Relaxed crystal structures

Bi4TaO8Cl (P4/mmm), relaxed in r2SCAN:
{"group": "P4/mmm", "cell": {"a": 3.876, "c": 14.092}, "sites": [["Bi", "2g", 0, 0, 0.3586], ["Bi", "2h", 0.5, 0.5, 0.1819], ["Ta", "1a", 0, 0, 0], ["O", "2f", 0, 0.5, 0], ["O", "2g", 0, 0, 0.1417], ["O", "4i", 0, 0.5, 0.2827], ["Cl", "1d", 0.5, 0.5, 0.5]]}

TaCl4 (C2/m), relaxed in r2SCAN:
{"group": "I2/m", "cell": {"a": 8.408, "b": 6.786, "c": 9.188, "beta": 92.03}, "sites": [["Ta", "4g", 0, 0.2183, 0], ["Cl", "8j", 0.2709, 0.2445, -0.0258], ["Cl", "4i", 0.0315, 0, 0.2079], ["Cl", "4i", 0.0271, 0.5, 0.1799]]}

TaOCl2 (P6/mmm), relaxed in r2SCAN:
{"group": "P6/mmm", "cell": {"a": 14.767, "c": 3.831}, "sites": [["Ta", "6l", 0.4427, 0.8854, 0], ["O", "6m", 0.4389, 0.8778, 0.5], ["Cl", "6j", 0.3688, 0, 0], ["Cl", "6l", 0.25, 0.5, 0]]}

Ta2O3Cl3 (P4/mmm), relaxed in r2SCAN:
{"group": "P4/mmm", "cell": {"a": 15.875, "c": 3.825}, "sites": [["Ta", "4l", 0.1681, 0, 0], ["Ta", "4l", 0.4087, 0, 0], ["O", "4j", 0.0903, 0.0903, 0], ["O", "4m", 0.1823, 0, 0.5], ["O", "4m", 0.4036, 0, 0.5], ["Cl", "8p", 0.2901, 0.1058, 0], ["Cl", "4n", 0.1234, 0.5, 0]]}

Ta5O8Cl7 (Cmmm), relaxed in r2SCAN:
{"group": "Cmmm", "cell": {"a": 30.736, "b": 25.366, "c": 3.82}, "sites": [["Ta", "4g", 0.0621, 0, 0], ["Ta", "8p", 0.1646, 0.0718, 0], ["Ta", "8p", 0.2263, 0.2005, 0], ["O", "4h", 0.0543, 0, 0.5], ["O", "4g", 0.182, 0, 0], ["O", "8p", 0.1046, 0.0543, 0], ["O", "8q", 0.1685, 0.08, 0.5], ["O", "8q", 0.2249, 0.1976, 0.5], ["Cl", "4i", 0, 0.0674, 0], ["Cl", "8p", 0.2437, 0.1031, 0], ["Cl", "8p", 0.1478, 0.1706, 0], ["Cl", "8p", 0.305, 0.2113, 0]]}

Bi2Cl9 (R-3), relaxed in r2SCAN:
{"group": "R-3", "cell": {"a": 13.03, "c": 18.015}, "sites": [["Bi", "3a", 0, 0, 0], ["Bi", "9d", 0.5, 0, 0.5], ["Cl", "18f", 0.1701, 0.177, 0.0849], ["Cl", "18f", 0.3288, 0.0092, 0.0899], ["Cl", "18f", 0.1812, 0.0179, 0.2484]]}

Ta3Cl7 (Cmce), relaxed in r2SCAN:
{"group": "Cmce", "cell": {"a": 13.508, "b": 12.639, "c": 11.079}, "sites": [["Ta", "16g", 0.1077, 0.0601, 0.1109], ["Ta", "8f", 0, 0.1326, -0.094], ["Cl", "8d", 0.2533, 0, 0], ["Cl", "8f", 0, 0.1451, 0.2672], ["Cl", "16g", 0.1249, 0.235, 0.0135], ["Cl", "16g", 0.1242, -0.0933, 0.2466], ["Cl", "8e", 0.25, 0.1395, 0.25]]}

Ta4O7Cl5 (Cmmm), relaxed in r2SCAN:
{"group": "Cmmm", "cell": {"a": 37.313, "b": 13.896, "c": 3.814}, "sites": [["Ta", "4g", 0.0389, 0, 0], ["Ta", "4g", 0.14, 0, 0], ["Ta", "8p", 0.2246, 0.1309, 0], ["O", "4h", 0.0413, 0, 0.5], ["O", "4h", 0.1335, 0, 0.5], ["O", "4g", 0.239, 0, 0], ["O", "8p", 0.1751, 0.099, 0], ["O", "8q", 0.2278, 0.146, 0.5], ["Cl", "4i", 0, 0.1408, 0], ["Cl", "8p", 0.0889, 0.1227, 0], ["Cl", "8p", 0.2898, 0.1887, 0]]}

Ta4O7Cl5 (Pmmm), relaxed in r2SCAN:
{"group": "Pmmm", "cell": {"a": 40.931, "b": 9.2, "c": 3.818}, "sites": [["Ta", "2i", 0.0652, 0, 0], ["Ta", "2i", 0.1584, 0, 0], ["Ta", "2i", 0.2292, 0, 0], ["Ta", "2i", 0.3225, 0, 0], ["Ta", "2i", 0.4529, 0, 0], ["Ta", "2m", 0, 0.2901, 0], ["Ta", "4y", 0.3877, 0.2901, 0], ["O", "2j", 0.0708, 0, 0.5], ["O", "2j", 0.1564, 0, 0.5], ["O", "2j", 0.2313, 0, 0.5], ["O", "2j", 0.3169, 0, 0.5], ["O", "2j", 0.4584, 0, 0.5], ["O", "2n", 0, 0.315, 0.5], ["O", "4z", 0.3877, 0.315, 0.5], ["O", "4y", 0.035, 0.1557, 0], ["O", "4y", 0.3527, 0.1558, 0], ["O", "4y", 0.4226, 0.1555, 0], ["Cl", "4y", 0.1124, 0.1828, 0], ["Cl", "4y", 0.1938, 0.213, 0], ["Cl", "4y", 0.2752, 0.1828, 0], ["Cl", "2o", 0.5, 0.1832, 0], ["Cl", "2k", 0.0412, 0.5, 0], ["Cl", "2k", 0.3465, 0.5, 0], ["Cl", "2k", 0.4288, 0.5, 0]]}

Ta4O7Cl5 (Pmmm), relaxed in r2SCAN:
{"group": "Pmmm", "cell": {"a": 15.854, "b": 15.847, "c": 3.815}, "sites": [["Ta", "2i", 0.168, 0, 0], ["Ta", "2i", 0.4086, 0, 0], ["Ta", "2m", 0, 0.1688, 0], ["Ta", "2m", 0, 0.4085, 0], ["O", "4y", 0.0898, 0.0904, 0], ["O", "2j", 0.1825, 0, 0.5], ["O", "2j", 0.403, 0, 0.5], ["O", "2n", 0, 0.184, 0.5], ["O", "2n", 0, 0.3924, 0.5], ["O", "2k", 0.0789, 0.5, 0], ["Cl", "4y", 0.2898, 0.1061, 0], ["Cl", "4y", 0.1088, 0.2896, 0], ["Cl", "2o", 0.5, 0.1236, 0]]}
